Relaxed surfaces of AsPd5Li6 (C2/m)

Miller indices refer to the conventional cell with roughly a = 16.1 Å, b = 5.4 Å, c = 4.7 Å, beta = 125.1°. A slab's termination, or an adsorbate's site, needn't be the most stable one. Unless it was free, the lattice is the bulk crystal's, which may come from another functional.

A (100) slab (2 As, 12 Li and 10 Pd atoms), relaxed in r2SCAN with the first 8 atoms held:
24
Lattice="4.6672 0 0 0 5.3495 0 0 0 25.3377" pbc="T T F"
Pd 3.051 0 11.464
Li 0.809 1.336 11.51
Li 0.809 4.013 11.51
Pd 3.222 2.675 11.612
Pd 4.653 0 13.725
Li 2.32 1.336 13.725
As 4.653 2.675 13.725
Li 2.32 4.013 13.725
Li 2.318 1.297 7.034
Li 2.318 4.052 7.034
As 0.02 0 7.162
Pd 4.657 2.675 7.258
Pd 1.432 0 9.238
Li 3.84 1.342 9.347
Li 3.84 4.008 9.347
Pd 1.623 2.675 9.407
Pd 1.388 2.675 15.836
Li 3.812 1.325 15.931
Li 3.812 4.024 15.931
Pd 1.511 0 15.95
Pd 3.037 2.675 17.948
Pd 3.151 0 18.083
Li 0.787 1.333 18.146
Li 0.787 4.017 18.146

A (001) slab (3 As, 18 Li and 15 Pd atoms), relaxed in r2SCAN:
36
Lattice="5.3495 0 0 -2.6747 8.0633 0 0 0 25.8041" pbc="T T F"
Li 3.911 1.228 7.398
Li 1.439 4.122 7.382
Li -1.35 6.75 7.473
As -0.01 2.69 8.982
Pd -0.105 5.178 9.043
Pd 0.107 0.214 9.12
Pd 2.661 2.679 9.111
Pd 2.561 5.533 9.144
Pd 0.116 7.908 9.15
Li 1.378 1.359 11.035
Li 4.041 1.359 11.043
Li 1.296 4.044 10.988
Li 3.959 4.032 10.984
Li -1.325 6.719 10.961
Li 1.357 6.732 11.001
Pd 0.018 0.095 12.909
Pd 2.657 2.615 12.895
Pd -0.015 2.829 12.942
As 0 5.387 12.902
Pd 2.675 5.387 12.902
Pd 0.015 7.944 12.862
Li 1.297 1.351 14.769
Li 3.983 1.351 14.761
Li 3.993 4.041 14.803
Li 1.325 4.054 14.843
Li -1.296 6.729 14.816
Li 1.391 6.741 14.82
Pd 0.014 0.031 16.693
Pd 2.567 2.495 16.684
Pd -0.116 2.865 16.654
Pd 2.788 5.24 16.66
As 2.684 0.02 16.822
Pd 0.105 5.595 16.761
Li 1.35 4.023 18.332
Li 4.113 1.482 18.406
Li -1.439 6.651 18.422

A (30-1) slab (5 As, 30 Li and 25 Pd atoms), relaxed in r2SCAN:
60
Lattice="5.3495 0 0 0 13.9825 0 0 0 23.3528" pbc="T T F"
Li 1.34 13.207 7.095
Li 4.009 13.207 7.095
Li 1.342 3.901 7.212
Li 4.007 3.901 7.212
Li 1.357 8.541 7.226
Li 3.993 8.541 7.226
As 2.675 10.932 7.225
Pd 0 6.235 7.31
Pd 2.675 1.526 7.385
Pd 0 10.889 7.394
Pd 0 1.628 7.529
Pd 2.675 6.257 7.454
Pd 2.675 12.418 9.248
Li 1.351 0.764 9.511
Li 3.999 0.764 9.511
As 0 3.166 9.459
Pd 2.675 3.198 9.505
Li 1.327 5.517 9.467
Li 4.023 5.517 9.467
Pd 0 7.815 9.456
Li 1.345 10.135 9.467
Li 4.004 10.135 9.467
Pd 0 12.551 9.55
Pd 2.675 7.839 9.624
Pd 0 4.611 11.525
Li 1.334 11.703 11.619
Li 4.016 11.703 11.619
Pd 2.675 13.934 11.584
Li 1.354 2.351 11.676
Li 3.996 2.351 11.676
Li 1.334 6.981 11.734
Li 4.016 6.981 11.734
Pd 0 9.342 11.676
As 2.675 9.342 11.676
Pd 0 0.091 11.827
Pd 2.675 4.751 11.769
Pd 2.675 10.845 13.729
Pd 2.675 1.504 13.848
Li 1.351 3.938 13.842
Li 3.999 3.938 13.842
Pd 0 6.134 13.803
As 0 1.536 13.893
Li 1.345 8.549 13.885
Li 4.004 8.549 13.885
Pd 0 10.869 13.897
Li 1.327 13.167 13.886
Li 4.023 13.167 13.886
Pd 2.675 6.266 14.105
Pd 0 3.073 15.824
Pd 2.675 12.427 15.898
Pd 2.675 3.176 15.968
Pd 0 7.796 15.959
Pd 0 12.449 16.043
Li 1.342 0.801 16.14
Li 4.007 0.801 16.14
As 2.675 7.752 16.128
Li 1.357 10.143 16.127
Li 3.993 10.143 16.127
Li 1.34 5.477 16.258
Li 4.009 5.477 16.258
